Relaxed structures from a DFT study of Se on Pd's site in free-standing monolayer PdSe2 (pentagonal)

They can include metastable forms and reference structures, such as a clean host or a free molecule. Learned potentials proposed many of the starting structures, and made any amorphous part.

A slab (Pd23Se49), relaxed in HSE06:
72
Lattice="17.0428 11.6918 0 -17.0428 11.6918 0 0 0 17" pbc="T T F"
Se -14.174 10.024 7.514
Se -12.482 13.109 7.539
Se -8.486 10.147 7.706
Se -6.882 13.093 7.737
Se 4.461 18.877 7.705
Se -6.9 7.223 7.803
Se 10.118 7.249 7.846
Se -2.833 10.159 7.825
Se -1.229 13.09 7.816
Se 4.447 13.068 7.842
Se -8.502 16.026 7.764
Se -2.831 16.019 7.79
Se 2.844 15.983 7.791
Se 8.528 15.988 7.836
Se -1.239 18.956 7.789
Se -2.851 4.307 7.916
Se 2.776 4.303 7.88
Se -1.248 7.24 7.871
Se 4.428 7.229 7.851
Se 2.841 10.159 7.852
Se 8.515 10.155 7.884
Se 14.184 10.181 7.9
Se 10.121 13.075 7.897
Se -1.264 1.404 7.98
Pd -11.96 9.437 8.351
Pd -9.112 12.383 8.418
Pd 5.058 3.61 8.467
Pd -9.133 6.544 8.515
Pd -6.29 9.469 8.514
Se -14.815 12.388 8.487
Pd -3.452 12.398 8.537
Pd -6.288 15.32 8.511
Pd -0.613 15.33 8.537
Pd -3.454 18.245 8.548
Pd 2.232 18.232 8.477
Pd 7.897 6.538 8.565
Pd -3.468 6.552 8.61
Pd 2.214 6.558 8.607
Pd -0.621 9.479 8.584
Pd 5.057 9.458 8.595
Pd 10.734 9.467 8.622
Pd 2.221 12.395 8.575
Pd 7.894 12.388 8.613
Pd 5.064 15.307 8.553
Pd 10.735 15.315 8.619
Pd -0.617 21.179 8.575
Pd -0.639 3.65 8.695
Pd 13.555 12.403 8.671
Se -11.354 11.693 9.056
Se -9.761 8.795 9.18
Se -5.683 11.709 9.242
Se -9.756 14.603 9.178
Se 0.019 17.572 9.245
Se 5.685 17.554 9.244
Se 1.672 20.504 9.152
Se 5.674 5.819 9.292
Se -5.697 5.868 9.329
Se -4.085 8.796 9.308
Se 1.599 8.793 9.336
Se 7.271 8.757 9.34
Se -0.003 11.715 9.308
Se 5.671 11.693 9.336
Se -4.072 14.633 9.261
Se 1.601 14.635 9.29
Se 7.274 14.629 9.323
Se -5.671 17.539 9.288
Se -4.085 20.454 9.343
Se -4.102 2.945 9.4
Se -0.009 5.891 9.375
Se 11.336 11.694 9.391
Se 1.585 3.043 9.486
Se 16.946 11.684 9.47

A slab (Pd23Se49, charge -1, net moment 1 μB), relaxed in HSE06:
72
Lattice="17.0428 11.6918 0 -17.0428 11.6918 0 0 0 17" pbc="T T F"
Se -14.042 10.164 7.358
Se -12.418 13.154 7.549
Se -8.485 10.141 7.818
Se -6.86 13.095 7.838
Se 4.361 18.928 7.829
Se -6.907 7.229 7.902
Se 4.445 7.229 7.938
Se -2.836 10.155 7.925
Se 2.844 10.157 7.925
Se -1.233 13.081 7.921
Se 4.437 13.08 7.926
Se -8.489 16.033 7.873
Se 2.825 15.991 7.909
Se 8.529 15.997 7.91
Se -2.84 4.295 7.996
Se 2.766 4.29 8.004
Se -1.246 7.233 7.955
Se 10.129 7.244 7.961
Se 8.521 10.161 7.973
Se 14.205 10.176 8.024
Se 10.128 13.074 7.981
Se -2.824 16.021 7.953
Se -1.239 18.914 7.985
Se -1.212 1.37 8.137
Pd -11.963 9.477 8.414
Se -14.697 12.248 8.379
Pd -9.093 12.389 8.504
Pd 5.067 3.62 8.561
Pd -9.15 6.552 8.587
Pd -6.29 9.466 8.622
Pd -6.284 15.318 8.634
Pd 5.053 15.319 8.628
Pd -3.465 6.541 8.691
Pd 7.903 6.544 8.671
Pd 2.231 6.561 8.681
Pd -0.621 9.471 8.668
Pd 5.061 9.463 8.673
Pd 10.736 9.468 8.723
Pd -3.451 12.387 8.653
Pd 2.221 12.386 8.663
Pd 7.896 12.396 8.69
Pd -0.614 15.309 8.686
Pd 10.737 15.313 8.698
Pd -3.465 18.235 8.711
Pd 2.185 18.211 8.687
Pd -0.63 3.644 8.806
Pd 13.581 12.394 8.795
Pd -0.629 21.124 8.76
Se -11.345 11.728 9.097
Se -9.782 8.794 9.281
Se -9.752 14.6 9.269
Se 5.657 17.578 9.296
Se 5.679 5.832 9.399
Se -5.694 5.861 9.411
Se 0.015 5.879 9.444
Se -4.083 8.781 9.402
Se 1.603 8.791 9.409
Se 7.27 8.766 9.428
Se -5.683 11.704 9.353
Se 0.001 11.699 9.398
Se 5.672 11.701 9.409
Se -4.076 14.617 9.396
Se 1.612 14.614 9.406
Se 7.27 14.64 9.389
Se -5.689 17.535 9.429
Se 1.595 20.427 9.45
Se -4.096 2.946 9.486
Se 11.344 11.696 9.479
Se -0.007 17.528 9.459
Se -4.09 20.463 9.463
Se 0.035 23.309 9.543
Se 1.58 3.074 9.642

A slab (Pd23Se49, charge -2), relaxed in HSE06:
72
Lattice="17.0428 11.6918 0 -17.0428 11.6918 0 0 0 17" pbc="T T F"
Se -13.887 10.147 6.981
Se -12.326 13.252 7.306
Se 2.774 4.319 7.918
Se -8.481 10.139 7.923
Se -6.925 7.243 8.042
Se 4.452 7.27 7.98
Se -14.672 12.089 8
Se -6.823 13.105 7.984
Se 8.515 16.023 8.043
Se -8.45 16.056 7.952
Se 4.21 18.972 8.015
Se -2.843 4.301 8.075
Se -1.256 7.246 8.081
Se 10.147 7.248 8.102
Se 2.822 10.188 8.079
Se 8.52 10.182 8.082
Se 14.218 10.153 8.103
Se 4.393 13.116 8.118
Se 10.118 13.086 8.084
Se -1.186 1.336 8.174
Se -2.84 10.169 8.151
Se -1.244 13.083 8.215
Se 2.769 16.029 8.201
Se -2.813 16.016 8.266
Se -1.237 18.84 8.283
Pd -11.978 9.504 8.362
Pd 5.079 3.656 8.464
Pd -9.095 12.409 8.516
Pd -9.183 6.584 8.702
Pd 2.244 6.561 8.698
Pd 7.903 6.558 8.747
Pd -0.61 3.62 8.807
Pd -3.469 6.536 8.818
Pd -6.302 9.468 8.782
Pd 5.052 9.486 8.775
Pd 10.733 9.481 8.837
Pd 7.888 12.415 8.81
Pd -6.286 15.327 8.813
Pd 10.732 15.319 8.803
Pd 5.025 15.352 8.806
Pd -0.621 9.462 8.86
Se -11.398 11.799 8.923
Pd -3.469 12.383 8.911
Pd 2.204 12.392 8.897
Pd 13.609 12.378 8.868
Pd -0.651 21.081 8.933
Pd -0.62 15.301 9.03
Pd -3.487 18.231 8.964
Pd 2.119 18.235 9.051
Se -9.786 14.609 9.258
Se 5.666 5.833 9.419
Se -9.841 8.833 9.368
Se -16.796 11.552 9.416
Se 5.619 17.631 9.412
Se 1.628 3.009 9.508
Se 0.052 5.834 9.476
Se -5.7 5.856 9.529
Se 1.615 8.76 9.531
Se 7.26 8.771 9.512
Se -5.721 11.701 9.542
Se 5.671 11.714 9.544
Se 7.258 14.66 9.515
Se -4.086 2.934 9.555
Se -4.102 8.76 9.579
Se 0.001 11.67 9.648
Se 11.363 11.709 9.563
Se -5.733 17.549 9.63
Se -4.093 20.5 9.591
Se -4.114 14.607 9.661
Se 1.62 14.606 9.709
Se -0.046 17.521 9.843
Se 1.403 20.361 10.019

A slab (Pd23Se49, charge +1, net moment 1 μB), relaxed in rev-vdW-DF2:
72
Lattice="17.0348 11.7633 0 -17.0348 11.7633 0 0 0 18" pbc="T T F"
Se -14.217 10.107 8.02
Se -8.511 10.224 8.041
Se -12.482 13.208 8.035
Se -6.902 7.27 8.122
Se -2.848 10.232 8.119
Se -6.887 13.183 8.085
Se -1.226 13.176 8.134
Se -8.517 16.141 8.138
Se -2.843 16.122 8.131
Se 4.461 18.998 8.115
Se -2.86 4.327 8.241
Se -1.251 7.289 8.156
Se 4.425 7.272 8.233
Se 10.11 7.302 8.209
Se 2.84 10.226 8.178
Se 8.502 10.223 8.229
Se 4.45 13.161 8.185
Se 10.121 13.163 8.232
Se 2.83 16.089 8.161
Se 8.507 16.09 8.182
Se -1.228 19.068 8.172
Se -1.248 1.429 8.318
Se 2.775 4.312 8.301
Se 14.156 10.232 8.262
Pd -11.975 9.498 8.807
Pd -9.121 12.465 8.817
Pd -9.133 6.584 8.902
Pd -3.473 6.59 8.944
Pd -6.301 9.528 8.862
Pd -0.63 9.534 8.913
Pd -3.457 12.474 8.888
Pd 2.215 12.466 8.94
Pd -6.291 15.414 8.888
Pd -0.622 15.415 8.917
Pd 2.222 18.334 8.917
Pd -3.458 18.353 8.939
Pd 5.062 3.635 8.961
Pd 2.198 6.594 8.997
Pd 7.89 6.589 8.983
Pd 5.055 9.519 8.981
Pd 10.725 9.528 9.012
Pd 7.888 12.464 8.989
Pd 5.056 15.403 8.955
Pd 10.725 15.412 8.987
Pd -0.635 21.295 8.992
Pd -0.647 3.675 9.087
Pd 13.556 12.474 9.051
Se -14.787 12.433 9.174
Se -9.745 8.848 9.602
Se -11.346 11.747 9.558
Se -5.691 11.77 9.636
Se -9.717 14.698 9.645
Se -5.706 5.907 9.719
Se -4.085 8.843 9.665
Se 1.592 8.848 9.721
Se -0.021 11.773 9.691
Se 5.657 11.765 9.746
Se -4.067 14.711 9.664
Se 1.596 14.703 9.708
Se 7.278 14.71 9.743
Se -5.677 17.635 9.706
Se 5.684 17.649 9.699
Se 0.001 17.651 9.696
Se 1.638 20.594 9.667
Se -4.1 2.959 9.804
Se 5.664 5.869 9.754
Se -0.057 5.951 9.77
Se 7.277 8.825 9.775
Se 11.324 11.768 9.798
Se -4.089 20.567 9.778
Se 16.881 11.745 9.894
Se 1.562 3.105 9.98

A slab (Pd23Se49), relaxed in rev-vdW-DF2:
72
Lattice="17.0348 11.7633 0 -17.0348 11.7633 0 0 0 18" pbc="T T F"
Se -14.183 10.097 7.971
Se -12.476 13.201 7.992
Se -8.497 10.217 8.102
Se -6.881 13.181 8.12
Se 4.456 19.005 8.134
Se -6.897 7.272 8.195
Se 10.109 7.301 8.243
Se -2.843 10.226 8.198
Se 2.832 10.224 8.243
Se -1.225 13.18 8.188
Se 4.448 13.157 8.236
Se -8.517 16.131 8.172
Se -2.84 16.131 8.175
Se 2.834 16.092 8.193
Se 8.511 16.091 8.233
Se -1.235 19.087 8.202
Se -2.858 4.33 8.338
Se 2.761 4.322 8.339
Se -1.246 7.284 8.267
Se 4.427 7.269 8.274
Se 8.497 10.223 8.283
Se 14.166 10.254 8.325
Se 10.119 13.161 8.302
Se -1.255 1.415 8.442
Pd -11.958 9.501 8.821
Pd 5.055 3.631 8.948
Pd -9.133 6.584 8.948
Pd -6.293 9.528 8.931
Pd -9.109 12.459 8.86
Pd -3.454 12.475 8.942
Pd -6.291 15.414 8.93
Pd 2.222 18.34 8.931
Pd -3.472 6.591 9.042
Pd 7.888 6.58 9.01
Pd -0.627 9.537 8.998
Pd 5.05 9.514 9.032
Se -14.821 12.469 9
Pd 2.215 12.469 8.993
Pd 7.883 12.463 9.044
Pd -0.621 15.424 8.956
Pd 5.056 15.401 8.99
Pd -3.459 18.358 8.981
Pd -0.626 21.307 9.049
Pd 2.207 6.598 9.062
Pd 10.72 9.524 9.059
Pd 13.538 12.48 9.134
Pd 10.722 15.41 9.058
Pd -0.647 3.674 9.176
Se -11.349 11.759 9.556
Se -9.746 8.844 9.654
Se -5.689 11.778 9.686
Se -9.736 14.685 9.669
Se -4.068 14.715 9.704
Se 1.597 14.714 9.745
Se -5.68 17.637 9.746
Se 0.001 17.668 9.718
Se 5.675 17.653 9.724
Se 1.667 20.615 9.658
Se -5.709 5.903 9.794
Se 5.665 5.853 9.791
Se -4.082 8.848 9.755
Se 1.595 8.848 9.796
Se 7.269 8.808 9.813
Se -0.019 11.782 9.751
Se 5.654 11.759 9.798
Se 7.272 14.712 9.789
Se -4.09 20.57 9.82
Se -4.11 2.958 9.889
Se -0.028 5.935 9.86
Se 11.309 11.757 9.869
Se 1.577 3.08 10.029
Se 16.903 11.736 10.009

A slab (Pd23Se49, charge -1, net moment 1 μB), relaxed in rev-vdW-DF2:
72
Lattice="17.0348 11.7633 0 -17.0348 11.7633 0 0 0 18" pbc="T T F"
Se -14.107 10.17 7.893
Se -12.474 13.212 8.012
Se -8.486 10.216 8.095
Se -6.869 13.177 8.114
Se 2.846 16.079 8.141
Se 4.461 19.029 8.084
Se -6.886 7.277 8.195
Se 10.114 7.3 8.227
Se -2.836 10.217 8.216
Se -1.22 13.168 8.184
Se 4.45 13.15 8.215
Se -8.513 16.122 8.184
Se -2.831 16.13 8.172
Se 8.522 16.091 8.21
Se -1.247 19.082 8.151
Se -2.858 4.336 8.341
Se -1.226 7.276 8.321
Se 4.431 7.265 8.307
Se 2.819 10.212 8.261
Se 8.502 10.231 8.26
Se 14.131 10.274 8.254
Se 10.126 13.159 8.281
Se -1.259 1.415 8.428
Se 2.79 4.312 8.489
Pd -11.932 9.514 8.801
Pd -9.127 6.581 8.924
Pd -6.284 9.53 8.937
Pd -9.09 12.454 8.867
Pd -3.448 12.467 8.945
Pd -6.279 15.413 8.921
Pd -0.603 15.416 8.935
Pd 5.066 15.398 8.945
Pd 2.223 18.338 8.86
Pd 5.101 3.616 9.023
Pd 7.9 6.575 9.01
Pd -0.625 9.54 9.039
Pd 5.044 9.522 9.036
Pd 10.72 9.525 9.04
Se -14.815 12.47 9
Pd 2.221 12.469 8.988
Pd 7.89 12.47 9.026
Pd 10.726 15.408 9.045
Pd -3.458 18.363 8.952
Pd -0.659 21.323 8.963
Pd -3.465 6.593 9.065
Pd 2.219 6.601 9.132
Pd 13.532 12.484 9.113
Pd -0.662 3.661 9.195
Se 1.649 20.625 9.508
Se -9.732 8.838 9.648
Se -11.331 11.76 9.564
Se -5.684 11.781 9.693
Se -9.685 14.667 9.721
Se -4.061 14.708 9.704
Se 1.619 14.725 9.716
Se -5.673 17.639 9.73
Se 0.007 17.671 9.671
Se 5.669 17.66 9.669
Se -5.707 5.897 9.792
Se 5.693 5.859 9.824
Se -4.08 8.848 9.774
Se 7.274 8.808 9.791
Se 1.597 8.863 9.844
Se -0.009 11.79 9.761
Se 5.662 11.769 9.787
Se 7.278 14.717 9.764
Se -4.083 20.577 9.781
Se -4.109 2.957 9.889
Se -0.019 5.911 9.91
Se 11.308 11.758 9.857
Se 16.912 11.725 9.983
Se 1.512 3.003 10.107

A slab (Pd23Se49, charge -2), relaxed in rev-vdW-DF2:
72
Lattice="17.0348 11.7633 0 -17.0348 11.7633 0 0 0 18" pbc="T T F"
Se -13.846 10.188 7.469
Se -12.282 13.338 7.812
Se 2.783 4.353 8.411
Se 4.459 7.322 8.501
Se -8.469 10.206 8.495
Se -14.659 12.184 8.467
Se -8.436 16.152 8.503
Se 4.221 19.084 8.525
Se -2.85 4.337 8.64
Se -6.906 7.296 8.619
Se 8.518 10.247 8.623
Se 14.212 10.22 8.642
Se 2.809 10.258 8.632
Se -6.804 13.184 8.567
Se 10.123 13.171 8.636
Se 8.512 16.13 8.596
Se -1.201 1.357 8.693
Se -1.25 7.3 8.66
Se 10.159 7.294 8.652
Se 4.39 13.198 8.658
Se -2.839 10.236 8.754
Se -1.232 13.163 8.812
Se -2.809 16.11 8.822
Se 2.75 16.129 8.752
Se -1.226 18.965 8.797
Pd -11.964 9.556 8.933
Pd 5.088 3.675 9.01
Pd -9.088 12.482 9.116
Pd -9.176 6.623 9.289
Pd 2.25 6.593 9.259
Pd 7.904 6.593 9.317
Pd 5.051 9.541 9.34
Pd -0.606 3.636 9.359
Pd -3.463 6.574 9.436
Pd -6.292 9.526 9.406
Pd 10.731 9.535 9.422
Pd 7.885 12.487 9.383
Pd 13.598 12.454 9.446
Pd -6.275 15.418 9.414
Pd 5.021 15.44 9.375
Pd 10.729 15.41 9.397
Pd -0.612 9.515 9.483
Se -11.415 11.862 9.519
Pd -3.463 12.457 9.542
Pd 2.205 12.465 9.498
Pd -3.479 18.341 9.54
Pd -0.641 21.22 9.467
Pd -0.612 15.398 9.634
Pd 2.139 18.355 9.59
Se -9.78 14.692 9.874
Se 1.653 2.962 10.005
Se 5.655 5.855 10.002
Se -9.844 8.882 9.991
Se -16.775 11.628 9.98
Se 5.612 17.726 10.013
Se 0.065 5.847 10.088
Se 7.262 8.812 10.112
Se 5.664 11.774 10.148
Se 7.256 14.74 10.12
Se -4.077 2.938 10.18
Se -5.702 5.878 10.171
Se -4.092 8.802 10.245
Se 1.638 8.791 10.152
Se -5.726 11.765 10.203
Se 11.349 11.77 10.186
Se -4.078 20.614 10.203
Se 0.009 11.728 10.308
Se -4.1 14.695 10.303
Se 1.633 14.689 10.35
Se -5.727 17.652 10.252
Se -0.034 17.645 10.432
Se 1.459 20.521 10.531
